Relaxed crystal structures

Fe7Sb10O18Br8 (P-1), relaxed in r2SCAN+U+rVV10:
{"group": "P-1", "cell": {"a": 9.975, "b": 9.978, "c": 10.125, "alpha": 72.12, "beta": 64.1, "gamma": 64.5}, "sites": [["Fe", "1a", 0, 0, 0], ["Fe", "2i", 0.0194, 0.6391, 0.8676], ["Fe", "2i", 0.3403, 0.4691, 0.591], ["Fe", "2i", 0.3539, 0.7331, 0.7002], ["Sb", "2i", 0.0197, 0.328, 0.7671], ["Sb", "2i", 0.3119, 0.792, 0.3458], ["Sb", "2i", 0.3232, 0.4282, 0.9693], ["Sb", "2i", 0.33, 0.1354, 0.8687], ["Sb", "2i", 0.3327, 0.0875, 0.4798], ["O", "2i", 0.0645, 0.5476, 0.0761], ["O", "2i", 0.0985, 0.1491, 0.9064], ["O", "2i", 0.2156, 0.2763, 0.0207], ["O", "2i", 0.2555, 0.3004, 0.7071], ["O", "2i", 0.2608, 0.5607, 0.7954], ["O", "2i", 0.3746, 0.9567, 0.3477], ["O", "2i", 0.4051, 0.6555, 0.4963], ["O", "2i", 0.4382, 0.9123, 0.6116], ["O", "2i", 0.478, 0.2658, 0.816], ["Br", "2i", 0.02, 0.6461, 0.6069], ["Br", "2i", 0.0669, 0.9368, 0.7163], ["Br", "2i", 0.2808, 0.7774, 0.9884], ["Br", "2i", 0.3581, 0.4454, 0.3172]]}

Sr2FeO3Br (P4/nmm), relaxed in r2SCAN+U+rVV10:
{"group": "P4/nmm", "origin": 2, "cell": {"a": 3.929, "c": 15.15}, "sites": [["Sr", "2c", 0.25, 0.25, 0.0905], ["Sr", "2c", 0.25, 0.25, 0.3234], ["Fe", "2c", 0.25, 0.25, 0.8048], ["O", "2c", 0.25, 0.25, 0.9299], ["O", "4f", 0.75, 0.25, 0.2168], ["Br", "2c", 0.25, 0.25, 0.5848]]}

Fe2(C2O4)(HPO4)2·2H2O (P-1), relaxed in r2SCAN+U+rVV10:
{"group": "P-1", "cell": {"a": 4.989, "b": 7.555, "c": 7.571, "alpha": 96.14, "beta": 101.17, "gamma": 107.08}, "sites": [["Fe", "2i", 0.0369, 0.256, 0.2974], ["H", "2i", 0.2521, 0.0823, 0.607], ["H", "2i", 0.253, 0.4009, 0.9787], ["H", "2i", 0.4534, 0.9617, 0.671], ["C", "2i", 0.1251, 0.9735, 0.0533], ["P", "2i", 0.3564, 0.4553, 0.712], ["O", "2i", 0.2039, 0.8529, 0.9715], ["O", "2i", 0.2121, 0.6018, 0.6718], ["O", "2i", 0.2293, 0.0584, 0.2161], ["O", "2i", 0.229, 0.3375, 0.8521], ["O", "2i", 0.2529, 0.9545, 0.6183], ["O", "2i", 0.2973, 0.3077, 0.5418], ["O", "2i", 0.3174, 0.4509, 0.2065]]}

Sr3Fe2O5Br2 (I4/mmm), relaxed in r2SCAN+U+rVV10:
{"group": "I4/mmm", "cell": {"a": 3.956, "c": 25.349}, "sites": [["Sr", "2a", 0, 0, 0], ["Sr", "4e", 0, 0, 0.1457], ["Fe", "4e", 0, 0, 0.4261], ["O", "2b", 0, 0, 0.5], ["O", "8g", 0, 0.5, 0.0836], ["Br", "4e", 0, 0, 0.3]]}
